Relaxed structures from a DFT study of a stack of amorphous HfO2 between Ru(0001) electrodes

They can include metastable forms and reference structures, such as a clean host or a free molecule. Learned potentials proposed many of the starting structures, and made any amorphous part.

A periodic cell (Hf43O86Ru75), relaxed in r2SCAN:
204
Lattice="9.7515 0 0 0.3751 9.7442 0 0.8912 0.2495 27.3937" pbc="T T T"
Ru 9.479 0.317 0.037
Ru 2.324 0.955 0.043
Ru 7.582 2.278 0.036
Ru 5.768 4.163 0.007
Ru 9.089 7.39 0.02
Ru 1.945 8.118 0.004
Ru 0.416 2.822 0.114
Ru 8.32 4.798 0.057
Ru 3.844 0.483 2.044
Ru 6.457 1.137 2.028
Ru 4.585 3.094 2.028
Ru 2.716 5.067 1.986
Ru 5.329 5.72 1.998
Ru 7.952 6.339 2.041
Ru 0.84 6.981 2.03
Ru 3.476 7.639 2.002
Ru 6.099 8.293 1.993
Ru 9.088 1.778 2.124
Ru 1.961 2.437 2.143
Ru 7.221 3.726 2.123
Ru 9.849 4.402 2.113
Ru 8.704 8.931 2.056
Ru 1.597 9.586 2.06
Ru 9.457 0.261 4.224
Ru 2.354 0.912 4.211
Ru 4.976 1.567 4.181
Ru 7.587 2.2 4.21
Ru 0.462 2.874 4.217
Ru 3.091 3.571 4.178
Ru 5.705 4.214 4.16
Ru 8.35 4.842 4.202
Ru 1.244 5.496 4.198
Ru 3.845 6.131 4.18
Ru 6.46 6.786 4.186
Ru 9.1 7.431 4.204
Ru 1.972 8.071 4.207
Ru 4.603 8.723 4.189
Ru 7.21 9.368 4.194
Ru 3.835 0.471 6.35
Ru 1.976 2.44 6.308
Ru 4.596 3.104 6.277
Ru 7.191 3.73 6.297
Ru 9.842 4.396 6.331
Ru 2.72 5.056 6.338
Ru 7.973 6.32 6.335
Ru 3.471 7.644 6.335
Ru 6.466 1.137 6.355
Ru 9.09 1.782 6.361
Ru 5.345 5.696 6.357
Ru 0.837 6.998 6.372
Ru 6.069 8.292 6.361
Ru 8.697 8.938 6.383
Ru 1.576 9.591 6.356
Ru 3.148 3.538 8.305
Ru 4.973 1.655 8.365
Ru 7.528 2.257 8.378
Ru 0.554 2.863 8.363
Ru 5.699 4.165 8.365
Ru 8.342 4.735 8.363
Ru 6.519 6.794 8.426
Ru 9.072 7.379 8.405
Ru 1.976 8.109 8.385
Ru 4.541 8.728 8.438
Ru 7.123 9.438 8.44
Ru 9.438 0.215 8.493
Ru 2.337 0.949 8.451
Ru 1.22 5.475 8.457
Ru 3.841 6.11 8.504
O 1.613 2.098 10.148
O 8.744 3.512 10.265
O 7.625 7.083 10.325
O 6.457 0.267 10.519
O 1.243 5.29 10.617
O 9.193 0.19 10.798
O 3.698 5.9 10.772
Hf 2.114 7.279 10.939
Hf 8.889 5.505 10.987
Hf 2.751 3.77 11.125
Hf 5.664 6.287 11.104
Hf 4.485 0.216 11.205
Hf 9.664 2.067 11.284
Hf 8.108 8.738 11.538
O 4.079 2.167 11.578
O 6.98 4.9 11.629
O 9.901 7.362 11.655
O 3.003 9.023 11.688
O 5.823 8.159 11.862
O 1.211 3.231 12.304
O 3.505 4.246 12.922
O 9.181 4.925 12.962
O 2.24 7.003 13.132
O 7.966 7.093 13.142
O 5.343 6.06 13.186
O 4.473 0.321 13.335
O 9.149 1.79 13.329
O 7.609 9.521 13.39
Hf 4.361 2.472 13.732
O 6.228 3.094 13.71
Hf 7.208 4.793 13.727
Hf 10.018 6.672 13.761
Hf 2.824 9.293 13.779
O 2.241 1.564 13.898
Hf 6.197 7.951 13.94
Hf 0.819 2.965 14.345
Hf 3.568 5.859 14.307
O 10.436 8.776 14.381
O 1.472 5.017 14.585
O 4.243 7.941 14.613
Hf 8.39 0.612 14.827
O 6.751 6.186 15.189
O 8.609 3.92 15.253
O 4.226 4.23 15.29
O 4.363 1.622 15.69
O 9.548 6.631 15.8
O 6.434 8.687 15.879
O 2.67 9.479 15.874
O 9.866 1.582 15.972
O 7.284 1.558 16.209
O 2.584 6.771 16.165
O 1.923 3.141 16.262
Hf 1.117 8.35 16.537
O 8.85 8.951 16.482
Hf 4.647 9.484 16.471
Hf 1.329 5.134 16.669
Hf 7.596 7.09 16.759
Hf 4.022 3.177 16.966
Hf 7.95 3.384 17.05
O 5.934 3.59 17.695
O 5.33 6.531 17.67
Hf 0.99 1.946 17.827
O 3.073 4.803 17.836
O 9.921 3.951 17.937
O 7.851 5.376 17.854
Hf 7.451 0.297 17.952
O 5.487 0.682 17.979
O 1.004 6.691 18.076
O 3.869 8.789 18.153
O 1.064 9.632 18.175
O 3.01 1.819 18.262
Hf 3.348 6.823 18.366
O 8.506 1.976 18.483
O 7.482 8.124 18.517
Hf 6.017 5.214 18.986
Hf 4.327 0.792 19.654
Hf 9.6 5.519 19.703
O 4.306 6.052 20.041
O 2.437 7.58 20.041
O 8.628 9.764 20.068
O 7.35 6.153 20.225
Hf 1.028 9.019 20.208
O 1.554 4.832 20.304
O 10.41 1.587 20.404
O 8.471 3.954 20.373
O 5.543 8.763 20.407
O 9.516 7.44 20.451
O 6.151 1.456 20.621
O 5.635 4.079 20.652
Hf 7.467 8.119 20.699
Hf 8.343 2.006 20.81
O 3.202 9.738 20.788
O 3.607 2.476 20.875
Hf 3.227 4.562 21.295
Hf 4.023 7.782 21.38
Hf 7.039 5.034 21.975
Hf 2.013 1.45 22.066
Hf 5.33 2.432 22.221
O 5.904 6.858 22.174
O 1.234 9.292 22.218
O 2.958 6.244 22.422
O 7.316 3.035 22.455
O 8.894 5.675 22.479
O 8.882 1.29 22.747
O 2.02 3.45 22.7
O 7.716 8.596 22.741
O 4.767 4.251 22.926
O 3.979 1.16 22.991
O 4.081 8.345 23.363
Hf 9.437 9.115 23.576
O 6.957 5.338 24.091
O 10.383 7.408 24.081
Hf 6.186 7.469 24.123
O 1.721 1.283 24.155
Hf 2.653 6.905 24.3
Hf 7.994 2.231 24.366
O 5.99 2.361 24.427
Hf 9.134 5.794 24.423
O 9.364 3.682 24.476
Hf 3.549 0.243 24.744
Hf 1.649 3.256 24.715
Hf 5.337 4.294 24.942
O 4.605 6.303 25.038
O 1.606 5.335 25.063
O 8.466 0.428 25.187
O 7.944 7.372 25.176
O 5.691 9.099 25.245
O 3.562 3.479 25.306
O 2.626 8.593 25.395
Ru 5.876 1.868 27.35
Ru 2.022 5.668 27.32
Ru 4.72 6.351 27.279
Ru 7.44 7.022 27.279
Ru 5.513 9.009 27.326
Ru 8.166 9.683 27.32
Ru 3.894 3.727 27.382
